Relaxed structures: R-3m LiCoO2(0001) on P3221 SiO2(10-10)

4 cells of LiCoO2(0001) on 1 of SiO2(10-10), with [1-100] along [1-210]; the film is strained by +0.4% and −4.0% in the plane and +1.2% along its normal. The learned potential PET-MAD placed the film on the substrate, for up to three pairs of terminations. DFT then relaxed up to 6 Å on each side of the interface, with the rest of the substrate held and the rest of the film rigid, and the same atoms of each slab alone.

The interface (16 Co, 16 Li, 62 O and 15 Si atoms), relaxed in r2SCAN+rVV10:
109
Lattice="4.874 0 0 0 5.3827 0 0 0 51.84" pbc="T T F"
O 0.984 3.945 6.554
O 2.753 0.761 6.792
Si 1.468 5.165 7.343
O 0.406 1.032 7.649
Si 3.839 1.584 7.561
O 3.558 2.802 8.505
O 1.97 4.863 8.907
Si 2.636 3.586 9.602
O 1.626 2.469 10.177
O 3.572 4.16 10.789
O 4.532 1.18 11.312
Si 1.129 1.802 11.557
Si 3.569 0 11.858
O 2.092 0.604 12.084
O 1.107 2.984 12.652
O 4.112 4.779 13.25
Si 0.173 3.588 13.818
O 4.112 2.398 14.386
O 1.107 4.193 14.984
O 2.092 1.19 15.553
Si 3.569 1.794 15.779
Si 1.132 0 16.079
O 4.529 0.604 16.305
O 3.544 2.984 16.873
O 1.675 4.779 17.471
Si 2.61 3.588 18.039
O 1.675 2.398 18.607
O 3.544 4.193 19.205
O 4.529 1.19 19.774
Si 1.132 1.794 20
Si 3.569 0 20.3
O 2.092 0.604 20.526
O 1.107 2.984 21.094
O 4.14 4.802 21.687
Si 0.225 3.64 22.272
O 4.169 2.529 22.97
O 1.225 4.261 23.367
O 2.141 1.231 23.877
Si 3.585 1.824 24.284
Si 1.173 0.081 24.443
O 4.505 0.539 24.659
O 3.4 2.91 25.515
O 1.679 4.861 25.878
O 0.955 2.301 26.053
Si 2.063 3.334 26.369
Li 4.551 3.224 26.942
Li 0.723 0.767 27.081
O 2.314 3.408 28.045
O 2.253 0.711 28.321
O 4.686 2.019 28.344
O 4.708 4.729 28.252
Co 3.85 0.687 29.291
Co 1.431 2.04 29.292
Co 3.882 3.389 29.295
Co 1.431 4.74 29.268
O 0.634 0.689 30.318
O 3.036 2.054 30.329
O 0.576 3.395 30.325
O 3.019 4.717 30.323
Li 2.244 0.692 31.626
Li 4.668 2.047 31.63
Li 2.24 3.39 31.627
Li 4.67 4.728 31.63
O 3.877 0.696 32.923
O 1.44 2.042 32.923
O 3.877 3.387 32.923
O 1.44 4.733 32.923
Co 0.609 0.695 33.965
Co 3.046 2.041 33.965
Co 0.609 3.386 33.965
Co 3.046 4.732 33.965
O 2.216 0.695 35.007
O 4.653 2.041 35.007
O 2.216 3.387 35.007
O 4.653 4.732 35.007
Li 3.858 0.695 36.302
Li 1.421 2.041 36.302
Li 3.858 3.387 36.302
Li 1.421 4.732 36.302
O 0.628 0.696 37.597
O 3.065 2.042 37.597
O 0.628 3.387 37.597
O 3.065 4.733 37.597
Co 2.234 0.695 38.639
Co 4.671 2.041 38.639
Co 2.234 3.386 38.639
Co 4.671 4.732 38.639
O 3.84 0.695 39.681
O 1.403 2.041 39.681
O 3.84 3.387 39.681
O 1.403 4.732 39.681
Li 0.608 0.695 40.996
Li 3.045 2.041 40.988
Li 0.608 3.386 40.996
Li 3.045 4.733 40.988
O 2.238 0.696 42.306
O 4.711 2.042 42.29
O 2.238 3.387 42.306
O 4.711 4.733 42.29
Co 3.854 0.695 43.309
Co 3.854 3.386 43.309
Co 1.434 2.04 43.358
Co 1.434 4.731 43.358
O 3.046 2.041 44.336
O 3.046 4.733 44.336
O 0.575 0.694 44.392
O 0.575 3.386 44.392
Li 4.588 2.041 45.288
Li 4.588 4.732 45.288

The strained slab of R-3m LiCoO2(0001) alone (16 Co, 16 Li and 32 O atoms), relaxed in r2SCAN+rVV10:
64
Lattice="4.874 0 0 0 5.3827 0 0 0 32" pbc="T T F"
Li 0.668 0.702 7.013
Li 0.668 3.393 7.014
O 4.709 2.048 7.92
O 4.709 4.739 7.92
O 2.235 0.702 7.967
O 2.235 3.393 7.967
Co 3.846 0.702 8.957
Co 1.429 2.048 8.996
Co 3.846 3.393 8.957
Co 1.429 4.739 8.996
O 0.573 0.702 10.026
O 3.038 2.048 10.007
O 0.573 3.393 10.026
O 3.038 4.739 10.007
Li 2.225 0.703 11.325
Li 4.668 2.048 11.315
Li 2.225 3.394 11.325
Li 4.667 4.739 11.315
O 3.871 0.703 12.621
O 1.434 2.048 12.621
O 3.871 3.394 12.621
O 1.434 4.74 12.621
Co 0.603 0.702 13.663
Co 3.039 2.047 13.663
Co 0.603 3.393 13.663
Co 3.039 4.739 13.663
O 2.209 0.702 14.705
O 4.646 2.047 14.705
O 2.209 3.393 14.705
O 4.646 4.739 14.705
Li 3.852 0.702 16
Li 1.415 2.048 16
Li 3.852 3.393 16
Li 1.415 4.739 16
O 0.621 0.703 17.295
O 3.058 2.048 17.295
O 0.621 3.394 17.295
O 3.058 4.74 17.295
Co 2.227 0.702 18.337
Co 4.664 2.047 18.337
Co 2.227 3.393 18.337
Co 4.664 4.739 18.337
O 3.834 0.702 19.378
O 1.397 2.047 19.378
O 3.834 3.393 19.378
O 1.397 4.739 19.378
Li 0.601 0.701 20.693
Li 3.039 2.048 20.686
Li 0.601 3.393 20.693
Li 3.039 4.739 20.686
O 2.232 0.702 22.003
O 4.705 2.048 21.988
O 2.232 3.394 22.003
O 4.705 4.739 21.988
Co 3.848 0.702 23.007
Co 3.848 3.393 23.007
Co 1.427 2.046 23.056
Co 1.427 4.738 23.056
O 3.039 2.048 24.034
O 3.039 4.739 24.034
O 0.569 0.701 24.09
O 0.569 3.392 24.09
Li 4.582 2.048 24.986
Li 4.582 4.739 24.986

The interface (16 Co, 16 Li, 62 O and 15 Si atoms), relaxed in r2SCAN+rVV10:
109
Lattice="4.874 0 0 0 5.3827 0 0 0 56" pbc="T T F"
O 4.473 4.505 7.526
Si 4.843 3.753 8.777
O 4.135 2.419 9.319
O 1.075 4.196 9.873
O 2.128 1.178 10.463
Si 3.595 1.794 10.709
Si 1.16 5.38 10.984
O 4.555 0.599 11.215
O 3.562 2.972 11.811
O 1.696 4.76 12.368
Si 2.619 3.579 12.971
O 1.676 2.396 13.535
O 3.544 4.193 14.136
O 4.529 1.19 14.704
Si 1.132 1.794 14.93
Si 3.569 0 15.23
O 2.092 0.604 15.456
O 1.107 2.984 16.024
O 4.112 4.779 16.622
Si 0.173 3.588 17.191
O 4.112 2.398 17.759
O 1.107 4.193 18.357
O 2.092 1.19 18.925
Si 3.569 1.794 19.151
Si 1.132 0 19.451
O 4.529 0.604 19.677
O 3.544 2.984 20.245
O 1.675 4.779 20.843
Si 2.61 3.588 21.412
O 1.675 2.398 21.98
O 3.544 4.193 22.578
O 4.529 1.19 23.146
Si 1.132 1.794 23.372
Si 3.567 0.001 23.672
O 2.089 0.602 23.898
O 1.113 2.99 24.465
O 4.104 4.768 25.063
Si 0.137 3.552 25.62
O 4.083 2.325 26.112
O 1.052 4.154 26.826
O 2.055 1.173 27.32
Si 3.509 1.895 27.573
Si 1.051 0.032 27.825
O 4.444 0.603 28.121
O 3.531 3.024 28.643
Li 3.789 4.346 29.919
Li 3.989 1.873 30.107
O 4.756 0.449 31.196
O 2.352 1.792 31.239
O 4.762 3.163 31.228
O 2.344 4.509 31.253
Co 3.158 0.462 32.228
Co 0.74 1.802 32.202
Co 3.163 3.146 32.235
Co 0.732 4.501 32.207
O 1.555 0.462 33.264
O 4.011 1.803 33.272
O 1.548 3.149 33.261
O 4.008 4.497 33.273
Li 4.801 0.457 34.56
Li 2.36 1.803 34.564
Li 4.802 3.149 34.559
Li 2.364 4.494 34.561
O 3.163 0.457 35.868
O 0.726 1.802 35.868
O 3.163 3.148 35.868
O 0.726 4.494 35.868
Co 1.557 0.456 36.909
Co 3.994 1.802 36.909
Co 1.557 3.147 36.909
Co 3.994 4.493 36.909
O 4.825 0.456 37.951
O 2.388 1.802 37.951
O 4.825 3.147 37.951
O 2.388 4.493 37.951
Li 3.182 0.456 39.247
Li 0.745 1.802 39.247
Li 3.182 3.148 39.247
Li 0.745 4.493 39.247
O 1.538 0.457 40.541
O 3.975 1.802 40.541
O 1.538 3.148 40.541
O 3.975 4.494 40.541
Co 4.806 0.456 41.583
Co 2.369 1.802 41.583
Co 4.806 3.147 41.583
Co 2.369 4.493 41.583
O 3.2 0.456 42.625
O 0.763 1.802 42.625
O 3.2 3.147 42.625
O 0.763 4.493 42.625
Li 1.558 0.457 43.932
Li 3.995 1.801 43.94
Li 1.558 3.148 43.932
Li 3.995 4.493 43.94
O 4.766 0.457 45.234
O 2.365 1.802 45.25
O 4.766 3.148 45.234
O 2.365 4.494 45.25
Co 3.169 0.455 46.303
Co 0.749 1.802 46.254
Co 3.169 3.147 46.303
Co 0.749 4.493 46.254
O 1.558 0.457 47.281
O 4.028 1.801 47.336
O 1.558 3.148 47.281
O 4.028 4.492 47.336
Li 0.015 0.456 48.232
Li 0.015 3.148 48.232
